Relaxed surfaces of MgHg2CdTe4 (I-42m)

Miller indices refer to the conventional cell with roughly a = 6.6 Å, c = 13.0 Å. A slab's termination, or an adsorbate's site, needn't be the most stable one. Unless it was free, the lattice is the bulk crystal's, which may come from another functional.

A (001) slab (2 Cd, 4 Hg, 2 Mg and 8 Te atoms), relaxed in r2SCAN:
16
Lattice="6.5527 0 0 0 6.5527 0 0 0 27.4137" pbc="T T F"
Hg 0 3.276 8.639
Te 4.706 1.398 8.776
Te 1.846 5.155 8.776
Mg 0 0 10.436
Cd 3.276 3.276 10.443
Te 1.56 1.679 12.059
Te 4.993 4.873 12.059
Hg 3.276 0 13.539
Hg 0 3.276 13.874
Te 4.836 1.597 15.355
Te 1.717 4.956 15.355
Cd 0 0 16.97
Mg 3.276 3.276 16.978
Te 1.43 1.879 18.638
Te 5.123 4.674 18.638
Hg 3.276 0 18.775

A (110) slab (3 Cd, 6 Hg, 3 Mg and 12 Te atoms), relaxed in r2SCAN with the first 8 atoms held:
24
Lattice="7.9961 0 0 -2.6263 7.5526 0 0 0 25.9897" pbc="T T F"
Hg 3.998 0 11.849
Te 3.993 2.846 11.823
Hg -1.313 3.776 11.849
Te -1.318 6.623 11.875
Mg 0 0 14.166
Te 0.02 2.797 14.166
Cd 2.685 3.776 14.166
Te 2.735 6.615 14.166
Te -1.393 6.676 7.019
Te 3.898 2.914 7.06
Hg 3.618 0.272 7.841
Hg 6.301 4.046 7.841
Cd -2.56 7.505 9.447
Mg 2.735 3.741 9.453
Te 0.095 2.8 9.577
Te 2.757 6.543 9.577
Te -1.27 6.588 16.409
Te 4.043 2.811 16.464
Hg -1.216 3.71 16.604
Hg 1.466 7.482 16.604
Cd 7.632 0.259 18.221
Mg 2.32 4.036 18.213
Te -0.051 2.903 19.027
Te 2.611 6.647 19.027

A (102) slab (5 Cd, 10 Hg, 5 Mg and 20 Te atoms), relaxed in r2SCAN:
40
Lattice="6.5527 0 0 0 18.4832 0 0 0 23.6821" pbc="T T F"
Te 1.621 4.635 6.983
Te 1.587 9.295 7.027
Te 1.633 13.848 7
Te 1.557 0.025 7.072
Cd 2.912 2.323 7.836
Hg 2.892 6.973 7.799
Mg 2.914 11.56 7.821
Hg 2.889 16.198 7.818
Hg 0.225 4.634 9.409
Cd 0.12 9.24 9.434
Hg 0.243 13.858 9.43
Mg 0.106 18.475 9.449
Te 5.041 11.568 9.539
Te 5.08 2.306 9.561
Te 5.033 6.919 9.584
Te 5.071 16.169 9.557
Hg 3.37 2.312 11.84
Mg 3.396 6.919 11.841
Te 1.729 9.187 11.822
Hg 3.37 11.525 11.842
Cd 3.397 16.16 11.841
Te 1.708 18.461 11.79
Te 1.729 4.65 11.86
Te 1.708 13.859 11.892
Te 5.041 2.269 14.143
Te 5.033 6.918 14.098
Te 5.08 11.531 14.121
Te 5.071 16.152 14.125
Cd 0.12 4.597 14.249
Mg 0.106 13.845 14.233
Hg 0.225 9.203 14.273
Hg 0.243 18.463 14.252
Cd 2.912 11.514 15.846
Mg 2.914 2.277 15.861
Hg 2.892 6.864 15.883
Hg 2.889 16.122 15.864
Te 1.557 13.812 16.61
Te 1.587 4.542 16.656
Te 1.621 9.202 16.699
Te 1.633 18.472 16.683
